Relaxed structures from a DFT study of these cases:
- the reaction OH* + Hacac → acac* + H2O (Hacac = acetylacetone (enol)) on amorphous HfO2 with 6.7 OH per nm²
- the reaction Hacac → acac* + H* (by O-H scission; Hacac = acetylacetone (enol)) on amorphous HfO2 with 6.7 OH per nm²
- acetylacetone (enol) adsorbed on amorphous HfO2 with 6.7 OH per nm²

They can include metastable forms and reference structures, such as a clean host or a free molecule. Learned potentials proposed many of the starting structures, and made any amorphous part.

A slab (C5H20Hf28O64), relaxed in r2SCAN+rVV10 with the first 49 atoms held:
117
Lattice="11.0452 0 0 -0.3012 10.8186 0 0 0 35" pbc="T T F"
H 3.936 6.808 6
O 4.146 7.474 6.655
H 0.503 1.544 7.021
H 2.618 3.776 7.006
O 1.034 0.885 7.479
O 1.971 3.436 7.627
H 6.892 8.544 7.691
O 1.544 9.102 7.87
O 9.528 8.735 8.066
Hf 3.057 7.979 8.209
H 4.377 10.627 8.22
O 2.018 6.307 8.3
O 4.565 9.685 8.312
O 6.901 8.256 8.61
Hf -0.088 9.996 8.558
O 10.165 4.413 8.75
Hf 2.333 1.742 8.914
O 4.261 1.958 8.916
Hf 1.026 4.792 8.981
H 6.879 6.044 8.958
O 9.872 0.572 9.287
O 6.962 5.309 9.578
O 7.57 2.533 9.751
Hf 8.725 8.243 9.782
O 1.72 0.124 9.932
Hf 5.617 9.168 10.042
O 1.548 3.061 10.13
Hf 8.717 4.309 10.109
O 3.958 7.954 10.117
Hf 5.618 2.347 10.356
O 9.403 6.454 10.39
O 10.53 9.066 10.431
O 5.564 0.263 10.567
Hf 8.797 1.012 10.78
O 7.66 9.826 10.836
O 0.983 5.385 10.872
O 5.046 4.194 10.951
O 6.887 7.56 10.973
O 9.74 2.813 11.216
Hf 6.206 5.764 11.69
O 1.466 8.172 11.661
Hf 0.732 10.249 11.7
Hf -0.152 6.857 11.828
Hf 0.517 3.438 11.92
O 7.726 4.499 11.956
O 4.279 2.08 12.061
O 6.846 1.814 12.203
Hf 3.387 7.977 12.179
O 5.192 9.052 12.168
O 10.017 0.182 12.213
O 1.031 1.517 12.369
O 4.178 6.124 12.356
O 10.29 5.049 12.618
O 2.791 10.165 12.557
Hf 5.23 0.306 12.686
Hf 3.962 3.929 12.754
O 9.408 8.099 12.831
Hf 7.37 8.733 12.798
O 2.033 4.125 13.149
O 6.754 6.86 13.441
Hf 7.517 3.065 13.622
O 5.781 4.422 13.641
O 0.457 9.899 13.729
O 6.701 10.442 13.651
O 0.427 6.846 13.941
Hf 10.764 1.051 13.979
O 8.846 1.72 14.221
O -0.049 3.157 14.217
O 3.034 8.122 14.257
H 5.502 4.954 14.403
O 4.387 0.193 14.517
O 3.818 2.819 14.546
Hf 10.313 5.139 14.605
Hf 2.258 10.094 14.734
O 8.305 4.716 14.783
Hf 10.16 8.589 14.774
O 6.445 1.95 14.945
O 7.908 8.622 14.913
O 1.524 1.246 15.101
Hf 1.912 3.307 15.074
O 3.394 5.284 15.223
Hf 7.527 6.611 15.259
O 9.603 10.495 15.282
Hf 1.974 6.833 15.398
Hf 7.877 0.241 15.45
O 9.543 6.792 15.686
O 0.88 4.991 15.84
Hf 4.682 1.618 15.947
O 0.989 8.611 15.875
O 6.061 6.076 16.448
O 3.318 0.037 16.695
O 6.114 0.211 16.677
O 8.499 1.803 16.864
O 3.049 3.092 16.937
H 6.509 3.326 16.88
O 5.555 3.316 17.032
Hf 4.409 5.109 16.967
O 3.035 6.795 17.207
H 5.61 10.28 17.24
H 2.574 0.225 17.275
O 8.055 9.894 17.293
H 10.406 3.566 17.578
H 2.674 2.983 17.817
C 9.295 1.762 17.858
H 2.879 7.169 18.076
C 8.898 10.138 18.206
C 9.781 3.098 18.347
H 10.025 8.356 18.375
C 9.716 0.593 18.495
H 8.926 3.76 18.497
O 4.088 5.112 18.945
C 9.358 8.954 19.006
H 10.405 0.684 19.323
H 10.354 3.028 19.27
H 8.503 8.325 19.257
H 4.646 4.593 19.528
H 9.894 9.237 19.91

A slab (C5H20Hf28O64), relaxed in r2SCAN+rVV10 with the first 49 atoms held:
117
Lattice="11.0452 0 0 -0.3012 10.8186 0 0 0 35" pbc="T T F"
H 3.936 6.808 6
O 4.146 7.474 6.655
H 0.503 1.544 7.021
H 2.618 3.776 7.006
O 1.034 0.885 7.479
O 1.971 3.436 7.627
H 6.892 8.544 7.691
O 1.544 9.102 7.87
O 9.528 8.735 8.066
Hf 3.057 7.979 8.209
H 4.377 10.627 8.22
O 2.018 6.307 8.3
O 4.565 9.685 8.312
O 6.901 8.256 8.61
Hf -0.088 9.996 8.558
O 10.165 4.413 8.75
Hf 2.333 1.742 8.914
O 4.261 1.958 8.916
Hf 1.026 4.792 8.981
H 6.879 6.044 8.958
O 9.872 0.572 9.287
O 6.962 5.309 9.578
O 7.57 2.533 9.751
Hf 8.725 8.243 9.782
O 1.72 0.124 9.932
Hf 5.617 9.168 10.042
O 1.548 3.061 10.13
Hf 8.717 4.309 10.109
O 3.958 7.954 10.117
Hf 5.618 2.347 10.356
O 9.403 6.454 10.39
O 10.53 9.066 10.431
O 5.564 0.263 10.567
Hf 8.797 1.012 10.78
O 7.66 9.826 10.836
O 0.983 5.385 10.872
O 5.046 4.194 10.951
O 6.887 7.56 10.973
O 9.74 2.813 11.216
Hf 6.206 5.764 11.69
O 1.466 8.172 11.661
Hf 0.732 10.249 11.7
Hf -0.152 6.857 11.828
Hf 0.517 3.438 11.92
O 7.726 4.499 11.956
O 4.279 2.08 12.061
O 6.846 1.814 12.203
Hf 3.387 7.977 12.179
O 5.192 9.052 12.168
O 10.016 0.182 12.213
O 1.031 1.517 12.369
O 4.179 6.124 12.357
O 10.29 5.049 12.618
O 2.792 10.165 12.556
Hf 5.227 0.306 12.686
Hf 3.962 3.93 12.754
O 9.409 8.1 12.83
Hf 7.371 8.734 12.798
O 2.033 4.125 13.149
O 6.753 6.86 13.44
Hf 7.517 3.065 13.622
O 5.782 4.422 13.64
O 0.457 9.9 13.729
O 6.7 10.442 13.652
O 0.427 6.846 13.941
Hf 10.764 1.051 13.979
O 8.846 1.719 14.221
O -0.05 3.157 14.218
O 3.035 8.123 14.257
H 5.502 4.953 14.403
O 4.386 0.194 14.518
O 3.819 2.821 14.547
Hf 10.314 5.139 14.605
Hf 2.257 10.095 14.736
O 8.305 4.717 14.783
Hf 10.16 8.589 14.774
O 6.445 1.951 14.946
O 7.909 8.623 14.911
O 1.523 1.247 15.102
Hf 1.912 3.307 15.074
O 3.395 5.286 15.222
Hf 7.527 6.61 15.259
O 9.604 10.495 15.283
Hf 7.876 0.241 15.45
Hf 1.975 6.833 15.397
O 9.543 6.792 15.686
O 0.881 4.991 15.841
Hf 4.682 1.62 15.947
O 0.99 8.613 15.875
O 6.061 6.076 16.447
O 3.318 0.038 16.696
O 6.113 0.214 16.678
O 8.503 1.799 16.865
O 3.049 3.095 16.938
H 6.509 3.327 16.879
O 5.554 3.317 17.032
Hf 4.409 5.11 16.967
O 3.034 6.793 17.208
H 5.607 10.282 17.24
H 2.574 0.225 17.278
O 8.047 9.888 17.291
H 10.425 3.54 17.594
H 2.677 2.985 17.819
C 9.289 1.754 17.867
H 2.877 7.165 18.078
C 8.876 10.13 18.217
C 9.782 3.086 18.355
H 9.93 8.304 18.396
C 9.694 0.584 18.512
H 8.934 3.761 18.487
O 4.093 5.115 18.945
C 9.311 8.946 19.031
H 10.374 0.673 19.347
H 10.339 3.014 19.288
H 8.438 8.361 19.322
H 4.649 4.591 19.525
H 9.883 9.225 19.913

A slab (C5H22Hf28O65), relaxed in r2SCAN+rVV10 with the first 49 atoms held:
120
Lattice="11.0452 0 0 -0.3012 10.8186 0 0 0 35" pbc="T T F"
H 3.936 6.808 6
O 4.146 7.474 6.655
H 0.503 1.544 7.021
H 2.618 3.776 7.005
O 1.034 0.885 7.479
O 1.971 3.436 7.627
H 6.892 8.544 7.691
O 1.544 9.102 7.87
O 9.528 8.735 8.066
Hf 3.057 7.979 8.209
H 4.377 10.627 8.22
O 2.018 6.307 8.3
O 4.565 9.685 8.312
O 6.901 8.256 8.61
Hf -0.088 9.996 8.558
O 10.165 4.413 8.75
Hf 2.333 1.742 8.914
O 4.261 1.958 8.916
Hf 1.026 4.792 8.981
H 6.879 6.044 8.958
O 9.872 0.572 9.287
O 6.962 5.309 9.578
O 7.57 2.533 9.751
Hf 8.725 8.243 9.782
O 1.72 0.124 9.932
Hf 5.617 9.168 10.042
O 1.548 3.061 10.13
Hf 8.717 4.309 10.109
O 3.958 7.954 10.117
Hf 5.618 2.347 10.356
O 9.403 6.454 10.39
O 10.53 9.066 10.431
O 5.564 0.263 10.567
Hf 8.797 1.012 10.78
O 7.66 9.826 10.836
O 0.983 5.385 10.872
O 5.046 4.194 10.951
O 6.887 7.56 10.973
O 9.74 2.813 11.216
Hf 6.206 5.764 11.69
O 1.466 8.172 11.661
Hf 0.732 10.249 11.7
Hf -0.152 6.857 11.828
Hf 0.517 3.438 11.92
O 7.726 4.499 11.956
O 4.279 2.08 12.061
O 6.846 1.814 12.203
Hf 3.387 7.977 12.179
O 5.192 9.052 12.168
O 9.979 0.169 12.23
O 1.001 1.499 12.36
O 4.18 6.129 12.355
O 2.775 10.165 12.545
O 10.287 5.049 12.59
Hf 5.225 0.307 12.657
Hf 4.031 3.954 12.808
O 9.402 8.105 12.811
Hf 7.371 8.745 12.779
O 2.057 4.032 13.161
O 6.772 6.887 13.444
Hf 7.477 3.105 13.609
O 5.8 4.329 13.61
O 6.684 10.454 13.64
O 0.439 9.903 13.722
O 0.403 6.86 13.921
Hf 10.733 1.06 13.969
O 10.954 3.16 14.191
O 8.816 1.7 14.255
O 2.995 8.138 14.272
O 4.371 0.176 14.487
Hf 10.267 5.139 14.569
Hf 10.137 8.605 14.746
Hf 2.228 10.1 14.724
O 3.831 2.881 14.832
O 8.305 4.718 14.787
H 5.773 4.952 14.845
O 7.92 8.683 14.895
O 6.476 1.933 15.048
O 1.501 1.258 15.099
Hf 1.85 3.315 15.089
O 3.249 5.34 15.111
Hf 7.506 6.627 15.28
O 9.627 10.504 15.32
Hf 7.909 0.178 15.422
Hf 1.88 6.852 15.386
O 9.517 6.812 15.639
O 0.776 5.006 15.838
O 5.88 5.429 15.793
Hf 4.776 1.485 15.949
O 0.951 8.639 15.884
O 6.155 0.018 16.65
O 3.008 10.817 16.69
Hf 4.203 4.938 16.821
O 8.519 1.637 16.974
H 5.6 10.051 17.138
O 2.604 3.494 17.151
O 6.929 7.402 17.199
H 2.586 0.205 17.289
O 2.851 6.558 17.271
O 5.202 3.101 17.377
H 6.167 3.177 17.353
O 8.106 9.721 17.392
H 10.389 3.437 17.469
H 7.321 8.287 17.459
H 1.885 3.872 17.672
H 6.231 6.976 17.788
C 9.419 1.578 17.862
H 2.997 7.105 18.045
C 9.052 9.953 18.217
C 9.966 2.902 18.325
H 10.045 8.081 18.265
C 9.907 0.397 18.439
O 5.116 5.943 18.409
H 9.146 3.52 18.698
H 5.629 5.382 18.998
C 9.577 8.769 18.976
H 10.721 2.798 19.102
H 10.697 0.478 19.171
H 8.752 8.232 19.45
H 10.308 9.051 19.731

A slab (C5H20Hf28O64), relaxed in r2SCAN+rVV10 with the first 49 atoms held:
117
Lattice="11.0452 0 0 -0.3012 10.8186 0 0 0 35" pbc="T T F"
H 3.936 6.808 6
O 4.147 7.473 6.655
H 0.503 1.544 7.021
H 2.618 3.776 7.005
O 1.034 0.885 7.479
O 1.971 3.436 7.627
H 6.892 8.544 7.691
O 1.544 9.102 7.869
O 9.528 8.735 8.066
Hf 3.057 7.979 8.209
H 4.377 10.627 8.22
O 2.018 6.307 8.3
O 4.565 9.685 8.311
O 6.901 8.257 8.61
Hf -0.088 9.996 8.559
O 10.165 4.413 8.75
Hf 2.333 1.742 8.914
O 4.261 1.958 8.916
Hf 1.026 4.792 8.981
H 6.879 6.044 8.958
O 9.872 0.572 9.287
O 6.962 5.309 9.578
O 7.571 2.533 9.751
Hf 8.725 8.243 9.782
O 1.72 0.124 9.932
Hf 5.617 9.168 10.042
O 1.548 3.061 10.13
Hf 8.717 4.309 10.109
O 3.958 7.954 10.117
Hf 5.618 2.347 10.356
O 9.403 6.454 10.389
O 10.53 9.066 10.431
O 5.564 0.263 10.567
Hf 8.797 1.012 10.78
O 7.66 9.826 10.836
O 0.983 5.385 10.872
O 5.046 4.194 10.951
O 6.887 7.56 10.973
O 9.74 2.813 11.216
Hf 6.206 5.764 11.69
O 1.466 8.172 11.661
Hf 0.733 10.249 11.7
Hf -0.152 6.857 11.828
Hf 0.517 3.438 11.92
O 7.726 4.499 11.956
O 4.279 2.079 12.061
O 6.846 1.814 12.203
Hf 3.387 7.977 12.179
O 5.192 9.052 12.168
O 9.968 0.169 12.259
O 0.99 1.482 12.339
O 4.177 6.118 12.331
Hf 5.17 0.302 12.63
O 10.291 5.039 12.588
O 2.795 10.178 12.551
Hf 4.027 3.999 12.767
O 9.408 8.108 12.796
Hf 7.379 8.656 12.771
O 2.087 3.89 13.146
O 6.781 6.845 13.503
O 6.711 10.448 13.475
Hf 7.47 3.154 13.604
O 5.765 4.272 13.616
O 0.455 9.911 13.726
O 0.413 6.862 13.899
Hf 10.79 1.07 13.979
O 8.863 1.752 14.247
O -0.071 3.159 14.211
O 3.021 8.108 14.245
O 4.451 0.112 14.527
Hf 10.219 5.159 14.571
Hf 10.159 8.616 14.74
Hf 2.254 10.08 14.748
O 8.269 4.73 14.779
H 5.697 5.011 14.909
O 7.919 8.746 14.889
O 3.173 5.196 15.021
Hf 7.913 0.161 15.112
O 1.569 1.225 15.067
O 6.556 1.882 15.06
Hf 1.844 3.329 15.137
O 3.89 2.861 15.241
Hf 1.922 6.796 15.363
O 9.62 10.532 15.38
Hf 7.46 6.663 15.484
O 9.503 6.864 15.566
O 0.73 5.045 15.825
O 5.782 5.422 15.841
O 0.99 8.622 15.856
Hf 4.92 1.34 16.052
O 3.109 10.692 16.707
O 6.237 10.729 16.668
Hf 4.155 4.622 16.805
H 6.076 9.777 16.801
O 6.458 7.884 16.997
O 2.319 3.539 17.223
O 2.988 6.463 17.167
H 2.767 0.023 17.406
O 8.04 5.707 17.393
O 5.031 2.741 17.575
H 1.644 4.107 17.61
H 2.944 6.839 18.046
H 4.5 8.932 18.224
C 6.339 7.84 18.278
H 5.319 2.985 18.459
C 7.862 5.938 18.614
O 4.75 5.022 18.677
C 5.355 8.797 18.891
H 5.819 9.778 19.017
H 5.075 5.839 19.057
C 7.053 6.984 19.104
H 8.21 3.987 19.365
H 9.616 5.037 19.393
C 8.54 5.006 19.575
H 5.022 8.454 19.87
H 6.915 7.073 20.172
H 8.337 5.249 20.615

A slab (C5H20Hf28O64), relaxed in r2SCAN+rVV10 with the first 49 atoms held:
117
Lattice="11.0452 0 0 -0.3012 10.8186 0 0 0 35" pbc="T T F"
H 3.936 6.808 6
O 4.146 7.474 6.655
H 0.503 1.544 7.021
H 2.618 3.776 7.005
O 1.034 0.885 7.479
O 1.971 3.436 7.627
H 6.892 8.544 7.691
O 1.544 9.102 7.87
O 9.528 8.735 8.066
Hf 3.057 7.979 8.209
H 4.377 10.627 8.22
O 2.018 6.307 8.3
O 4.565 9.685 8.312
O 6.901 8.256 8.61
Hf -0.088 9.996 8.558
O 10.165 4.413 8.75
Hf 2.333 1.742 8.914
O 4.261 1.958 8.916
Hf 1.026 4.792 8.981
H 6.879 6.044 8.958
O 9.872 0.572 9.287
O 6.962 5.309 9.578
O 7.57 2.533 9.751
Hf 8.725 8.243 9.782
O 1.72 0.124 9.932
Hf 5.617 9.168 10.042
O 1.548 3.061 10.13
Hf 8.717 4.309 10.109
O 3.958 7.954 10.117
Hf 5.618 2.347 10.356
O 9.403 6.454 10.39
O 10.53 9.066 10.431
O 5.564 0.263 10.567
Hf 8.797 1.012 10.78
O 7.66 9.826 10.836
O 0.983 5.385 10.872
O 5.046 4.194 10.951
O 6.887 7.56 10.973
O 9.74 2.813 11.216
Hf 6.206 5.764 11.69
O 1.466 8.172 11.661
Hf 0.732 10.249 11.7
Hf -0.152 6.857 11.828
Hf 0.517 3.438 11.92
O 7.726 4.499 11.956
O 4.279 2.08 12.061
O 6.846 1.814 12.203
Hf 3.387 7.977 12.179
O 5.192 9.052 12.168
O 9.967 0.169 12.259
O 0.99 1.481 12.338
O 4.177 6.118 12.331
Hf 5.169 0.302 12.63
O 10.291 5.039 12.587
O 2.795 10.178 12.551
Hf 4.027 4 12.765
O 9.408 8.107 12.796
Hf 7.379 8.657 12.771
O 2.087 3.889 13.146
O 6.781 6.846 13.504
O 6.71 10.448 13.475
Hf 7.468 3.153 13.605
O 5.763 4.272 13.618
O 0.454 9.91 13.726
O 0.411 6.862 13.9
Hf 10.79 1.07 13.979
O 8.863 1.752 14.247
O -0.071 3.159 14.211
O 3.02 8.107 14.244
O 4.449 0.113 14.527
Hf 10.218 5.159 14.571
Hf 10.159 8.615 14.74
Hf 2.253 10.079 14.749
O 8.268 4.732 14.775
H 5.694 5.016 14.911
O 7.92 8.747 14.886
O 3.172 5.193 15.021
Hf 7.913 0.161 15.112
O 1.569 1.224 15.066
O 6.555 1.881 15.061
Hf 1.844 3.33 15.138
O 3.889 2.859 15.25
Hf 1.921 6.795 15.364
O 9.62 10.532 15.38
Hf 7.461 6.663 15.484
O 9.502 6.863 15.57
O 0.729 5.044 15.824
O 5.778 5.429 15.842
O 0.991 8.622 15.856
Hf 4.92 1.337 16.055
O 3.11 10.689 16.708
O 6.238 10.725 16.667
Hf 4.153 4.619 16.806
H 6.085 9.773 16.807
O 6.493 7.884 17.014
O 2.316 3.541 17.225
O 2.987 6.46 17.167
H 2.77 0.016 17.41
O 8.041 5.668 17.384
O 5.032 2.74 17.577
H 1.642 4.111 17.612
H 2.933 6.833 18.048
C 6.386 7.831 18.299
H 4.55 8.928 18.296
H 5.326 2.981 18.46
C 7.855 5.88 18.604
O 4.75 5.019 18.68
C 5.433 8.809 18.928
H 5.065 5.846 19.048
H 5.905 9.793 19.002
H 9.245 4.338 19.096
C 7.078 6.947 19.108
C 8.441 4.894 19.573
H 7.654 4.192 19.863
H 5.142 8.496 19.93
H 6.946 7.023 20.179
H 8.798 5.382 20.48

A slab (C5H22Hf28O65), relaxed in r2SCAN+rVV10 with the first 49 atoms held:
120
Lattice="11.0452 0 0 -0.3012 10.8186 0 0 0 35" pbc="T T F"
H 3.936 6.808 6
O 4.147 7.473 6.655
H 0.503 1.544 7.021
H 2.618 3.776 7.005
O 1.034 0.885 7.479
O 1.971 3.436 7.627
H 6.892 8.544 7.691
O 1.544 9.102 7.869
O 9.528 8.735 8.066
Hf 3.057 7.979 8.209
H 4.377 10.627 8.22
O 2.018 6.307 8.3
O 4.565 9.685 8.311
O 6.901 8.257 8.61
Hf -0.088 9.996 8.559
O 10.165 4.413 8.75
Hf 2.333 1.742 8.914
O 4.261 1.958 8.916
Hf 1.026 4.792 8.981
H 6.879 6.044 8.958
O 9.872 0.572 9.287
O 6.962 5.309 9.578
O 7.571 2.533 9.751
Hf 8.725 8.243 9.782
O 1.72 0.124 9.932
Hf 5.617 9.168 10.042
O 1.548 3.061 10.13
Hf 8.717 4.309 10.109
O 3.958 7.954 10.117
Hf 5.618 2.347 10.356
O 9.403 6.454 10.389
O 10.53 9.066 10.431
O 5.564 0.263 10.567
Hf 8.797 1.012 10.78
O 7.66 9.826 10.836
O 0.983 5.385 10.872
O 5.046 4.194 10.951
O 6.887 7.56 10.973
O 9.74 2.813 11.216
Hf 6.206 5.764 11.69
O 1.466 8.172 11.661
Hf 0.733 10.249 11.7
Hf -0.152 6.857 11.828
Hf 0.517 3.438 11.92
O 7.726 4.499 11.956
O 4.279 2.079 12.061
O 6.846 1.814 12.203
Hf 3.387 7.977 12.179
O 5.192 9.052 12.168
O 9.98 0.157 12.235
O 0.993 1.482 12.345
O 4.169 6.112 12.328
O 2.797 10.162 12.548
Hf 5.185 0.303 12.642
O 10.297 5.037 12.588
Hf 4.017 4 12.753
O 9.397 8.087 12.796
Hf 7.367 8.715 12.773
O 2.08 3.871 13.171
O 6.726 6.892 13.475
Hf 7.473 3.121 13.611
O 5.76 4.239 13.596
O 6.681 10.464 13.561
O 0.453 9.893 13.721
O 0.389 6.864 13.92
Hf 10.778 1.06 13.967
O 8.849 1.71 14.211
O -0.085 3.154 14.234
O 3.012 8.108 14.252
O 4.384 0.21 14.507
Hf 10.222 5.143 14.571
Hf 10.148 8.576 14.737
Hf 2.244 10.078 14.739
O 8.279 4.695 14.786
H 5.767 4.88 14.892
O 7.945 8.748 14.869
O 3.181 5.204 15.024
O 1.538 1.223 15.097
O 6.561 1.896 15.133
Hf 7.943 0.17 15.248
Hf 1.849 3.321 15.171
O 3.882 2.866 15.324
O 9.648 10.5 15.344
Hf 7.418 6.683 15.385
Hf 1.919 6.802 15.386
O 9.464 6.819 15.64
O 0.729 5.051 15.837
O 5.853 5.315 15.814
O 0.976 8.615 15.872
Hf 4.919 1.31 16.089
O 3.103 10.643 16.695
O 6.108 10.611 16.652
Hf 4.181 4.662 16.79
H 5.996 9.674 16.893
O 6.666 7.589 17.004
O 8.64 1.474 17.097
H 0.317 0.457 17.25
H 7.919 3.057 17.217
O 2.944 6.44 17.194
O 2.323 3.601 17.266
H 2.528 10.626 17.463
O 5.027 2.792 17.619
O 8.012 3.948 17.648
H 1.656 4.22 17.585
H 6.061 7.07 17.559
C 9.687 1.628 17.791
H 9.743 5.998 17.934
H 3.2 6.932 17.978
H 9.781 10.359 18.029
C 10.616 0.488 18.052
C 9.189 3.993 18.244
C 10.014 2.899 18.34
H 5.428 2.82 18.489
O 4.97 5.517 18.462
H 5.795 5.168 18.808
C 9.531 5.332 18.779
H 10.944 3.001 18.882
H 0.086 0.623 19.002
H 8.679 5.76 19.311
H 10.402 5.294 19.429
